Relaxed point defects in HfInAu2 (Fm-3m)

Each is one defect in a periodic cell, named by the atoms that it adds and removes. Nearby atoms may have rearranged, and its site needn't be the most stable one. Unless it was free, the lattice is the bulk crystal's, which may come from another functional.

One interstitial H atom (Au16HHf8In8), relaxed in r2SCAN with the lattice free:
33
Lattice="-6.7649 -0.0495 6.7471 0 6.6977 6.6975 -6.7648 0.0495 -6.7472" pbc="T T T"
Au -8.444 1.732 -1.694
Au -5.08 1.732 -1.694
In -10.138 0.048 0.041
In -3.386 0.048 0.041
In -6.762 3.302 0.053
Au -8.444 5.049 1.623
Au -5.08 5.049 1.623
Au -11.949 1.681 1.674
Au -8.467 1.681 1.674
Au -5.057 1.681 1.674
Au -1.575 1.681 1.674
In -6.762 0.06 3.295
In -10.138 3.314 3.307
In -3.386 3.314 3.307
Hf -10.188 0.005 3.35
Hf -3.336 0.005 3.35
Hf -6.762 3.369 3.362
In -6.762 6.694 3.358
Au -8.444 1.629 5.042
Au -5.08 1.629 5.042
Au -11.615 5.029 5.023
Au -8.506 5.029 5.023
Au -5.018 5.029 5.023
Au -1.909 5.029 5.023
Hf -10.101 3.307 6.745
Hf -3.423 3.307 6.745
In -6.762 3.364 6.688
Hf -6.762 6.69 6.684
Au -8.444 5.01 8.423
Au -5.08 5.01 8.423
Hf -6.762 3.358 10.148
H -6.762 4.98 11.77
Hf -6.762 6.602 13.392
